Relaxed structures: In0.25Al0.125Ga0.625As/Al0.25Ga0.75As0.75Sb0.25 on GaAs(001)

Each layer is strained to the substrate's lattice, and an alloy is one quasirandom cell.

A superlattice of the two layers (Al8As41Ga33In7Sb7), relaxed in r2SCAN:
96
Lattice="7.9917 0 0 0 7.9917 0 0 0 35.246" pbc="T T T"
In 3.96 7.969 0.644
Al 3.995 4.019 0.68
Ga 7.982 4.031 0.832
In 0.05 7.971 0.887
As 5.96 4.09 2.148
As 2.017 3.996 2.2
As 5.932 7.885 2.322
As 2.079 0.005 2.446
In 5.988 2.04 3.729
Al 1.998 2.061 3.737
Ga 2.005 5.933 3.732
Ga 5.987 5.938 3.735
As 3.997 5.883 5.135
As 3.896 2.112 5.214
As 0 5.977 5.17
As 0.088 2.002 5.251
Ga 0.009 4.007 6.628
Ga 0.014 7.972 6.643
Ga 3.985 4.016 6.671
In 3.984 7.974 6.66
As 6.003 4 8.042
As 1.986 4.014 8.056
As 6.092 0.002 8.165
As 1.9 7.988 8.181
Ga 1.976 2.049 9.512
Ga 6.016 2.047 9.519
Ga 1.976 5.957 9.508
Ga 6.016 5.951 9.515
As 0.005 2.106 10.947
As 3.991 2.088 10.906
As 0.016 5.893 10.923
As 3.981 5.911 10.882
Ga 0.029 4.016 12.444
Al 3.966 4.016 12.403
In 0.02 7.981 12.437
In 3.973 7.981 12.438
As 5.986 4.09 13.775
As 2.004 3.992 13.91
As 5.997 7.901 14.019
As 1.992 0.009 14.102
Al 1.985 2.04 15.426
In 6.011 2.078 15.395
Ga 6.005 5.917 15.384
Ga 1.989 5.953 15.411
As 4.01 5.946 16.794
As 7.979 5.945 16.845
As 0.085 2.038 16.945
As 3.914 2.044 16.887
Ga 4.057 7.971 18.161
Ga 3.967 4.019 18.296
Ga 7.92 7.965 18.251
Ga 0.027 4.017 18.369
As 5.956 4.002 19.689
Sb 2.037 7.962 19.747
As 5.946 7.988 19.69
As 2.037 4.023 19.787
Ga 5.914 2.019 21.102
Ga 5.912 5.976 21.112
Ga 2.103 2.075 21.236
Ga 2.103 5.914 21.297
As 4.05 2.031 22.684
Sb 7.961 2.037 22.682
As 4.063 5.965 22.711
Sb 7.947 5.952 22.709
Al 4.1 0.011 24.071
Ga 7.88 0.007 24.241
Ga 4.036 3.989 24.181
Al 7.985 3.984 24.379
As 5.941 -0.001 25.681
As 2.05 3.995 25.687
As 5.961 3.995 25.696
Sb 2.028 7.982 25.656
Ga 5.977 2.005 27.094
Al 5.976 5.984 27.099
Ga 2.009 2.066 27.181
Al 2.007 5.899 27.205
As 4.027 2.018 28.545
As 7.954 2.018 28.547
As 4.028 5.968 28.554
As 7.951 5.966 28.556
Ga 4.06 0.004 29.905
Ga 7.895 0.003 29.951
Ga 4.027 3.987 29.975
Ga 7.952 3.987 30.014
Sb 2.013 0.015 31.447
As 5.946 0.003 31.434
As 2.022 3.977 31.364
As 5.963 3.99 31.433
Ga 5.914 5.98 32.846
Ga 5.911 2.011 32.861
Ga 2.082 2.126 32.931
Ga 2.092 5.864 32.869
As 3.997 5.879 34.348
As 4.014 2.109 34.395
Sb 7.975 2.078 34.42
Sb 0.013 5.927 34.361
